Relaxed structures from a DFT study of Rh(acac)2 adsorbed on Al/Rh-terminated RhAl(110)

They can include metastable forms and reference structures, such as a clean host or a free molecule. Learned potentials proposed many of the starting structures, and made any amorphous part.

A slab (Al56C10H14O4Rh57), relaxed in rev-vdW-DF2 with the first 56 atoms held:
141
Lattice="14.6469 0 0 -4.8823 12.0831 0 0 0 25" pbc="T T F"
Al 3.662 0 6
Al 10.985 0 6
Rh 1.221 0.863 6
Rh 8.544 0.863 6
Al 6.103 1.726 6
Al 13.426 1.726 6
Rh 3.662 2.589 6
Rh 10.985 2.589 6
Al 1.221 3.452 6
Al 8.544 3.452 6
Rh -1.221 4.315 6
Rh 6.103 4.315 6
Al 3.662 5.178 6
Al 10.985 5.178 6
Rh 1.221 6.042 6
Rh 8.544 6.042 6
Al -1.221 6.905 6
Al 6.103 6.905 6
Rh 3.662 7.768 6
Rh 10.985 7.768 6
Al 1.221 8.631 6
Al 8.544 8.631 6
Rh -1.221 9.494 6
Rh 6.103 9.494 6
Al -3.662 10.357 6
Al 3.662 10.357 6
Rh 1.221 11.22 6
Rh 8.544 11.22 6
Al 0 0 8.114
Al 7.323 0 8.114
Rh 4.882 0.863 8.114
Rh 12.206 0.863 8.114
Al 2.441 1.726 8.114
Al 9.765 1.726 8.114
Rh 0 2.589 8.114
Rh 7.323 2.589 8.114
Al 4.882 3.452 8.114
Al 12.206 3.452 8.114
Rh 2.441 4.315 8.114
Rh 9.765 4.315 8.114
Al 0 5.178 8.114
Al 7.323 5.178 8.114
Rh -2.441 6.042 8.114
Rh 4.882 6.042 8.114
Al 2.441 6.905 8.114
Al 9.765 6.905 8.114
Rh 0 7.768 8.114
Rh 7.323 7.768 8.114
Al -2.441 8.631 8.114
Al 4.882 8.631 8.114
Rh 2.441 9.494 8.114
Rh 9.765 9.494 8.114
Al 0 10.357 8.114
Al 7.323 10.357 8.114
Rh -2.441 11.22 8.114
Rh 4.882 11.22 8.114
Al 10.992 0.008 10.24
Rh 1.217 0.87 10.207
Rh 8.551 0.868 10.181
Al 6.106 1.732 10.243
Rh 3.651 2.614 10.248
Rh 10.993 2.588 10.187
Al 8.548 3.456 10.242
Rh -1.213 4.291 10.186
Rh 6.09 4.309 10.21
Al 10.986 5.173 10.232
Rh 1.226 6.029 10.169
Rh 8.541 6.037 10.182
Al -1.229 6.903 10.231
Al 6.109 6.908 10.236
Rh 3.666 7.771 10.177
Rh 10.975 7.762 10.176
Al 1.221 8.637 10.23
Al 8.539 8.629 10.235
Rh -1.218 9.484 10.161
Rh 6.105 9.5 10.178
Al -3.672 10.341 10.227
Al 3.669 10.362 10.232
Rh 1.227 11.23 10.165
Rh 8.538 11.227 10.177
Al -1.216 12.067 10.226
Al 13.436 1.736 10.274
Al 1.218 3.455 10.278
Al 3.663 5.183 10.25
Rh 4.924 0.784 12.246
Rh 7.339 2.598 12.243
Rh 9.783 4.321 12.246
Rh 12.183 6.039 12.239
Rh 4.888 6.074 12.232
Rh -0.018 7.792 12.237
Rh 7.325 7.774 12.245
Rh 2.457 9.509 12.239
Rh 9.743 9.483 12.242
Rh -2.435 11.108 12.207
Rh 4.889 11.234 12.244
Rh 12.216 0.868 12.266
Al 2.486 1.602 12.299
Al 9.777 1.738 12.409
Rh 0.067 2.675 12.395
Al 12.229 3.454 12.447
Rh 2.363 4.486 12.373
Al 7.341 5.191 12.406
Al -0.066 5.257 12.371
Al 9.751 6.905 12.439
Al 2.406 6.984 12.37
Al -2.464 8.583 12.419
Al 4.894 8.656 12.412
Al 0.029 10.337 12.386
Al 7.321 10.354 12.428
Al 2.461 12.076 12.399
Al 9.74 12.069 12.363
Al 4.902 3.422 12.533
O 2.163 1.43 14.087
C 1.205 2.462 14.325
O 4.285 3.343 14.306
C 3.186 4.207 14.426
C 1.818 3.798 14.452
Rh 4.135 1.342 14.747
H 4.466 5.932 14.749
H 1.156 4.528 14.929
C 3.592 5.434 15.21
H -0.452 8.75 15.171
H -0.211 1.123 15.274
H 2.773 6.164 15.288
O -1.043 11.537 15.252
O 6.008 1.401 15.375
H 8.735 0.087 15.48
C 0.28 2.086 15.468
H -0.498 2.847 15.616
C 6.635 0.372 15.831
C -0.122 10.784 15.762
C 1.202 11.174 16.009
C -0.561 9.38 16.075
C 8.077 0.612 16.194
H 8.302 1.685 16.152
H 3.895 5.117 16.224
H 0.873 1.995 16.398
H -1.622 9.372 16.356
H 1.867 10.413 16.42
H 0.045 8.934 16.874
H 8.302 0.222 17.197

A slab (Al56C10H14O4Rh57), relaxed in rev-vdW-DF2 with the first 56 atoms held:
141
Lattice="14.6469 0 0 -4.8823 12.0831 0 0 0 25" pbc="T T F"
Al 3.662 0 6
Al 10.985 0 6
Rh 1.221 0.863 6
Rh 8.544 0.863 6
Al 6.103 1.726 6
Al 13.426 1.726 6
Rh 3.662 2.589 6
Rh 10.985 2.589 6
Al 1.221 3.452 6
Al 8.544 3.452 6
Rh -1.221 4.315 6
Rh 6.103 4.315 6
Al 3.662 5.178 6
Al 10.985 5.178 6
Rh 1.221 6.042 6
Rh 8.544 6.042 6
Al -1.221 6.905 6
Al 6.103 6.905 6
Rh 3.662 7.768 6
Rh 10.985 7.768 6
Al 1.221 8.631 6
Al 8.544 8.631 6
Rh -1.221 9.494 6
Rh 6.103 9.494 6
Al -3.662 10.357 6
Al 3.662 10.357 6
Rh 1.221 11.22 6
Rh 8.544 11.22 6
Al 0 0 8.114
Al 7.323 0 8.114
Rh 4.882 0.863 8.114
Rh 12.206 0.863 8.114
Al 2.441 1.726 8.114
Al 9.765 1.726 8.114
Rh 0 2.589 8.114
Rh 7.323 2.589 8.114
Al 4.882 3.452 8.114
Al 12.206 3.452 8.114
Rh 2.441 4.315 8.114
Rh 9.765 4.315 8.114
Al 0 5.178 8.114
Al 7.323 5.178 8.114
Rh -2.441 6.042 8.114
Rh 4.882 6.042 8.114
Al 2.441 6.905 8.114
Al 9.765 6.905 8.114
Rh 0 7.768 8.114
Rh 7.323 7.768 8.114
Al -2.441 8.631 8.114
Al 4.882 8.631 8.114
Rh 2.441 9.494 8.114
Rh 9.765 9.494 8.114
Al 0 10.357 8.114
Al 7.323 10.357 8.114
Rh -2.441 11.22 8.114
Rh 4.882 11.22 8.114
Al 10.987 -0.001 10.237
Rh 1.195 0.892 10.206
Rh 8.55 0.861 10.18
Al 6.115 1.726 10.231
Rh 3.662 2.598 10.175
Rh 10.988 2.58 10.17
Al 8.545 3.451 10.236
Rh -1.193 4.289 10.231
Rh 6.11 4.309 10.173
Al 3.669 5.181 10.227
Al 10.97 5.178 10.218
Rh 1.211 6.04 10.213
Rh 8.541 6.043 10.178
Al -1.228 6.908 10.241
Al 6.114 6.904 10.227
Rh 3.644 7.785 10.199
Rh 10.975 7.779 10.168
Al 8.541 8.631 10.237
Rh -1.216 9.486 10.174
Rh 6.101 9.499 10.173
Al -3.67 10.357 10.231
Rh 1.25 11.194 10.199
Rh 8.541 11.22 10.179
Al -1.218 12.081 10.224
Al 13.432 1.721 10.277
Al 1.217 3.453 10.273
Al 1.225 8.628 10.267
Al 3.664 10.358 10.271
Rh 4.904 0.868 12.23
Rh 7.334 2.59 12.247
Rh 2.499 4.281 12.243
Rh 9.758 4.311 12.238
Rh 4.917 6.042 12.215
Rh 12.138 6.049 12.203
Rh 7.328 7.771 12.244
Rh 9.756 9.491 12.248
Rh -2.456 11.213 12.23
Rh 12.2 0.846 12.258
Al 2.494 1.669 12.313
Al 12.159 3.427 12.317
Al 2.462 6.865 12.344
Rh -0.044 7.821 12.265
Al 4.915 8.639 12.332
Al -0.032 10.416 12.322
Rh 4.898 11.235 12.255
Al 7.342 0.02 12.404
Al 9.763 1.736 12.433
Al 4.931 3.448 12.387
Al -0.057 5.239 12.413
Al 7.342 5.178 12.433
Al 9.734 6.905 12.434
Al -2.485 8.635 12.388
Rh 2.433 9.476 12.404
Al 7.327 10.344 12.428
Al 9.75 12.052 12.403
Rh 0.039 2.603 12.471
O -0.178 4.993 14.292
C -0.391 3.625 14.457
Rh 1.606 5.981 14.576
C 0.704 2.719 14.656
H 12.136 3.941 14.849
O 0.496 7.682 14.793
C 2.41 9.16 14.782
C 1.012 8.854 14.922
C 2.056 3.083 15.018
O 2.555 4.259 15.039
H 2.67 10.189 15.041
H 0.416 1.74 15.052
O 3.284 6.94 15.148
C 3.425 8.208 15.146
H 2.686 1.015 15.221
H -0.946 9.739 15.155
H 0.406 10.923 15.206
H 12.74 2.311 15.29
C 12.994 3.378 15.254
H 5.563 8.07 15.316
H 3.987 2.234 15.436
H 4.929 9.751 15.384
C 0.091 9.905 15.479
C 2.927 2.012 15.618
C 4.741 8.708 15.673
H -1.484 3.753 16.28
H 0.123 9.819 16.579
H 2.756 2.002 16.709
H 4.719 8.64 16.774

A slab (Al56C10H14O4Rh57), relaxed in rev-vdW-DF2 with the first 56 atoms held:
141
Lattice="14.6469 0 0 -4.8823 12.0831 0 0 0 25" pbc="T T F"
Al 3.662 0 6
Al 10.985 0 6
Rh 1.221 0.863 6
Rh 8.544 0.863 6
Al 6.103 1.726 6
Al 13.426 1.726 6
Rh 3.662 2.589 6
Rh 10.985 2.589 6
Al 1.221 3.452 6
Al 8.544 3.452 6
Rh -1.221 4.315 6
Rh 6.103 4.315 6
Al 3.662 5.178 6
Al 10.985 5.178 6
Rh 1.221 6.042 6
Rh 8.544 6.042 6
Al -1.221 6.905 6
Al 6.103 6.905 6
Rh 3.662 7.768 6
Rh 10.985 7.768 6
Al 1.221 8.631 6
Al 8.544 8.631 6
Rh -1.221 9.494 6
Rh 6.103 9.494 6
Al -3.662 10.357 6
Al 3.662 10.357 6
Rh 1.221 11.22 6
Rh 8.544 11.22 6
Al 0 0 8.114
Al 7.323 0 8.114
Rh 4.882 0.863 8.114
Rh 12.206 0.863 8.114
Al 2.441 1.726 8.114
Al 9.765 1.726 8.114
Rh 0 2.589 8.114
Rh 7.323 2.589 8.114
Al 4.882 3.452 8.114
Al 12.206 3.452 8.114
Rh 2.441 4.315 8.114
Rh 9.765 4.315 8.114
Al 0 5.178 8.114
Al 7.323 5.178 8.114
Rh -2.441 6.042 8.114
Rh 4.882 6.042 8.114
Al 2.441 6.905 8.114
Al 9.765 6.905 8.114
Rh 0 7.768 8.114
Rh 7.323 7.768 8.114
Al -2.441 8.631 8.114
Al 4.882 8.631 8.114
Rh 2.441 9.494 8.114
Rh 9.765 9.494 8.114
Al 0 10.357 8.114
Al 7.323 10.357 8.114
Rh -2.441 11.22 8.114
Rh 4.882 11.22 8.114
Al 10.992 0.005 10.232
Rh 1.215 0.869 10.177
Rh 8.55 0.873 10.165
Al 6.107 1.71 10.226
Al 13.433 1.734 10.24
Rh 3.658 2.596 10.208
Rh 10.992 2.594 10.181
Al 8.546 3.458 10.244
Rh -1.213 4.314 10.187
Rh 6.093 4.34 10.248
Al 10.989 5.182 10.241
Rh 1.228 6.018 10.185
Rh 8.531 6.035 10.209
Al -1.22 6.899 10.232
Rh 3.668 7.754 10.17
Rh 10.982 7.763 10.182
Al 1.212 8.629 10.231
Al 8.55 8.634 10.236
Rh -1.231 9.488 10.175
Rh 6.107 9.497 10.177
Al -3.667 10.355 10.235
Al 3.663 10.362 10.23
Rh 1.223 11.21 10.161
Rh 8.546 11.226 10.179
Al -1.231 12.067 10.227
Al 1.229 3.462 10.274
Al 3.659 5.181 10.278
Al 6.105 6.909 10.25
Rh 4.89 0.751 12.208
Rh 12.212 0.877 12.245
Rh 7.362 2.507 12.247
Rh 9.78 4.324 12.243
Rh -2.424 6.047 12.246
Rh -0.023 7.765 12.238
Rh 7.329 7.798 12.232
Rh 2.423 9.518 12.236
Rh 9.766 9.499 12.246
Rh -2.463 11.209 12.242
Rh 4.898 11.234 12.239
Rh 0.01 2.594 12.265
Al 4.926 3.33 12.297
Al 2.417 1.712 12.363
Al 9.783 1.719 12.397
Al 12.218 3.464 12.41
Rh 2.503 4.405 12.393
Al 0.022 5.18 12.447
Rh 4.806 6.21 12.373
Al 9.781 6.917 12.407
Al 2.375 6.983 12.37
Al -2.455 8.63 12.438
Al 4.848 8.709 12.371
Al -0.023 10.309 12.417
Al 7.336 10.381 12.412
Al 2.471 12.061 12.387
Al 9.762 12.08 12.428
Al 7.343 5.144 12.537
O 4.585 3.157 14.081
C 3.635 4.194 14.323
O 6.724 5.052 14.309
C 5.63 5.924 14.427
C 4.258 5.525 14.452
Rh 6.551 3.049 14.746
H 6.918 7.643 14.747
H 3.602 6.26 14.929
O 6.217 1.165 15.242
C 6.042 7.149 15.21
H 1.912 10.441 15.175
H 2.212 2.864 15.273
H 5.227 7.883 15.288
H 11.112 1.864 15.405
O 8.421 3.071 15.388
C 2.709 3.823 15.467
H 1.936 4.589 15.617
C 7.117 0.395 15.761
C 9.022 2.03 15.853
C 8.445 0.761 16.027
C 1.767 11.081 16.066
C 10.467 2.241 16.219
H 6.345 6.831 16.224
H 10.671 3.312 16.346
H 0.693 11.086 16.297
H 3.303 3.728 16.396
H 4.206 12.071 16.449
H 2.33 10.637 16.896
H 10.734 1.693 17.132

A slab (Al56C10H14O4Rh57), relaxed in rev-vdW-DF2 with the first 56 atoms held:
141
Lattice="14.6469 0 0 -4.8823 12.0831 0 0 0 25" pbc="T T F"
Al 3.662 0 6
Al 10.985 0 6
Rh 1.221 0.863 6
Rh 8.544 0.863 6
Al 6.103 1.726 6
Al 13.426 1.726 6
Rh 3.662 2.589 6
Rh 10.985 2.589 6
Al 1.221 3.452 6
Al 8.544 3.452 6
Rh -1.221 4.315 6
Rh 6.103 4.315 6
Al 3.662 5.178 6
Al 10.985 5.178 6
Rh 1.221 6.042 6
Rh 8.544 6.042 6
Al -1.221 6.905 6
Al 6.103 6.905 6
Rh 3.662 7.768 6
Rh 10.985 7.768 6
Al 1.221 8.631 6
Al 8.544 8.631 6
Rh -1.221 9.494 6
Rh 6.103 9.494 6
Al -3.662 10.357 6
Al 3.662 10.357 6
Rh 1.221 11.22 6
Rh 8.544 11.22 6
Al 0 0 8.114
Al 7.323 0 8.114
Rh 4.882 0.863 8.114
Rh 12.206 0.863 8.114
Al 2.441 1.726 8.114
Al 9.765 1.726 8.114
Rh 0 2.589 8.114
Rh 7.323 2.589 8.114
Al 4.882 3.452 8.114
Al 12.206 3.452 8.114
Rh 2.441 4.315 8.114
Rh 9.765 4.315 8.114
Al 0 5.178 8.114
Al 7.323 5.178 8.114
Rh -2.441 6.042 8.114
Rh 4.882 6.042 8.114
Al 2.441 6.905 8.114
Al 9.765 6.905 8.114
Rh 0 7.768 8.114
Rh 7.323 7.768 8.114
Al -2.441 8.631 8.114
Al 4.882 8.631 8.114
Rh 2.441 9.494 8.114
Rh 9.765 9.494 8.114
Al 0 10.357 8.114
Al 7.323 10.357 8.114
Rh -2.441 11.22 8.114
Rh 4.882 11.22 8.114
Al 10.991 0.003 10.236
Rh 1.21 0.857 10.175
Rh 8.548 0.866 10.177
Al 6.104 1.731 10.23
Al 13.421 1.724 10.235
Rh 3.664 2.579 10.161
Rh 10.987 2.595 10.178
Al 1.21 3.437 10.227
Al 8.551 3.457 10.232
Rh -1.226 4.322 10.177
Rh 6.109 4.325 10.165
Al 3.665 5.162 10.226
Al 10.992 5.186 10.24
Rh 1.216 6.048 10.208
Rh 8.551 6.046 10.181
Al 6.105 6.91 10.244
Rh 3.651 7.792 10.248
Rh 10.992 7.766 10.187
Al 8.548 8.634 10.242
Rh -1.214 9.47 10.185
Rh 6.09 9.486 10.209
Al -3.661 10.351 10.232
Rh 1.226 11.207 10.169
Rh 8.54 11.215 10.182
Al -1.229 12.081 10.231
Al -1.212 6.914 10.274
Al 1.218 8.634 10.278
Al 3.663 10.361 10.251
Rh 4.864 0.887 12.236
Rh 12.208 0.868 12.246
Rh -0.022 2.578 12.242
Rh 7.34 2.603 12.239
Rh 2.448 4.203 12.208
Rh 9.771 4.328 12.244
Rh 4.92 5.959 12.247
Rh 7.338 7.776 12.243
Rh 9.782 9.499 12.247
Rh -2.464 11.217 12.238
Rh 4.888 11.249 12.232
Rh -2.432 6.046 12.265
Al 2.484 6.783 12.297
Al 14.633 -0.001 12.439
Al 7.289 0.078 12.371
Al 2.418 1.678 12.417
Al 9.777 1.749 12.411
Al 4.912 3.43 12.385
Al 12.203 3.449 12.428
Al -0.025 5.164 12.363
Al 7.343 5.171 12.4
Al 9.776 6.915 12.411
Rh 0.061 7.857 12.393
Al -2.42 8.633 12.447
Rh 2.364 9.663 12.373
Al -0.066 10.435 12.37
Al 7.34 10.369 12.407
Al 4.901 8.597 12.538
O 2.142 6.608 14.082
C 1.192 7.646 14.322
O 4.28 8.504 14.309
C 3.186 9.376 14.428
C 1.815 8.977 14.452
Rh 4.107 6.5 14.747
H 4.476 11.093 14.75
H 1.158 9.712 14.929
H 4.365 1.802 15.161
O 3.777 4.616 15.244
C 3.599 10.6 15.211
H -0.234 6.318 15.273
H 2.784 11.335 15.289
O 5.98 6.523 15.378
C 0.264 7.275 15.466
H -0.508 8.043 15.616
C 4.687 3.842 15.741
H 8.681 4.966 15.676
C 6.591 5.477 15.813
H 8.346 6.708 15.927
C 6.021 4.202 15.976
C 4.222 2.445 16.051
C 8.034 5.691 16.195
H 3.9 10.282 16.225
H 3.15 2.448 16.287
H 6.676 3.424 16.369
H 0.858 7.18 16.396
H 4.791 2.003 16.88
H 8.17 5.543 17.278

A slab (Al56C10H14O4Rh57), relaxed in rev-vdW-DF2 with the first 56 atoms held:
141
Lattice="14.6469 0 0 -4.8823 12.0831 0 0 0 25" pbc="T T F"
Al 3.662 0 6
Al 10.985 0 6
Rh 1.221 0.863 6
Rh 8.544 0.863 6
Al 6.103 1.726 6
Al 13.426 1.726 6
Rh 3.662 2.589 6
Rh 10.985 2.589 6
Al 1.221 3.452 6
Al 8.544 3.452 6
Rh -1.221 4.315 6
Rh 6.103 4.315 6
Al 3.662 5.178 6
Al 10.985 5.178 6
Rh 1.221 6.042 6
Rh 8.544 6.042 6
Al -1.221 6.905 6
Al 6.103 6.905 6
Rh 3.662 7.768 6
Rh 10.985 7.768 6
Al 1.221 8.631 6
Al 8.544 8.631 6
Rh -1.221 9.494 6
Rh 6.103 9.494 6
Al -3.662 10.357 6
Al 3.662 10.357 6
Rh 1.221 11.22 6
Rh 8.544 11.22 6
Al 0 0 8.114
Al 7.323 0 8.114
Rh 4.882 0.863 8.114
Rh 12.206 0.863 8.114
Al 2.441 1.726 8.114
Al 9.765 1.726 8.114
Rh 0 2.589 8.114
Rh 7.323 2.589 8.114
Al 4.882 3.452 8.114
Al 12.206 3.452 8.114
Rh 2.441 4.315 8.114
Rh 9.765 4.315 8.114
Al 0 5.178 8.114
Al 7.323 5.178 8.114
Rh -2.441 6.042 8.114
Rh 4.882 6.042 8.114
Al 2.441 6.905 8.114
Al 9.765 6.905 8.114
Rh 0 7.768 8.114
Rh 7.323 7.768 8.114
Al -2.441 8.631 8.114
Al 4.882 8.631 8.114
Rh 2.441 9.494 8.114
Rh 9.765 9.494 8.114
Al 0 10.357 8.114
Al 7.323 10.357 8.114
Rh -2.441 11.22 8.114
Rh 4.882 11.22 8.114
Al 3.669 0.001 10.229
Rh 1.217 0.877 10.178
Rh 8.56 0.872 10.198
Al 6.104 1.723 10.235
Rh 3.671 2.58 10.172
Rh 10.984 2.575 10.221
Al 1.226 3.451 10.249
Al 8.539 3.454 10.234
Rh -1.215 4.317 10.201
Rh 6.099 4.319 10.177
Al 3.669 5.181 10.219
Al 10.974 5.182 10.231
Rh 8.538 6.043 10.175
Rh 1.188 6.061 10.238
Al 6.097 6.911 10.23
Rh 3.655 7.779 10.169
Rh 10.99 7.76 10.171
Al 8.532 8.632 10.225
Rh -1.193 9.467 10.201
Rh 6.09 9.502 10.18
Al -3.662 10.361 10.219
Al 3.658 10.366 10.238
Rh 1.226 11.222 10.182
Rh 8.525 11.232 10.177
Al 10.99 0 10.27
Al 13.425 1.722 10.252
Al -1.218 6.901 10.28
Al 1.213 8.635 10.274
Rh 7.309 2.596 12.22
Rh 2.509 4.305 12.211
Rh 9.65 4.436 12.234
Rh 4.876 6.059 12.236
Rh 12.136 6.079 12.246
Rh 7.298 7.785 12.239
Rh 9.75 9.482 12.222
Rh -2.422 11.225 12.227
Rh 4.882 0.859 12.251
Rh 0.044 2.521 12.27
Al 12.165 3.45 12.256
Al 2.474 6.935 12.319
Al -2.489 8.693 12.311
Rh 2.442 9.512 12.257
Rh 4.865 11.221 12.261
Al -4.83 12.005 12.334
Al 7.317 0.017 12.421
Rh 12.296 0.798 12.359
Al 2.476 1.716 12.406
Al 4.904 3.452 12.425
Al 0.055 5.106 12.447
Al 7.265 5.216 12.419
Al 9.701 6.943 12.385
Al 4.879 8.634 12.431
Al 7.315 10.332 12.41
Al 0.01 10.379 12.413
Al 9.794 1.7 12.475
Rh -0.045 7.757 12.465
O 10.263 2.953 13.775
Rh -1.572 4.161 14.339
O 0.289 5.358 14.316
C 11.996 1.457 14.5
C 0.42 6.706 14.511
C 11.436 2.87 14.622
C -0.724 7.558 14.648
O -0.522 2.443 14.685
C 13.377 1.365 14.793
O 12.108 5.925 14.846
H 11.358 0.667 14.922
H 2.554 6.548 14.901
C -2.074 7.114 14.937
H 0.405 0.036 15.146
H -0.511 8.545 15.068
C 1.66 7.053 15.302
H 1.839 8.136 15.336
H -2.794 9.139 15.268
H 10.605 7.855 15.4
H 8.558 11.367 15.384
C 14.022 0.207 15.498
C -2.992 8.109 15.598
C 10.976 3.201 16.039
H 10.568 4.221 16.081
H 10.179 2.494 16.336
H 1.515 6.67 16.329
H 14.084 0.464 16.57
H -2.821 8.06 16.688
H 11.802 3.117 16.762
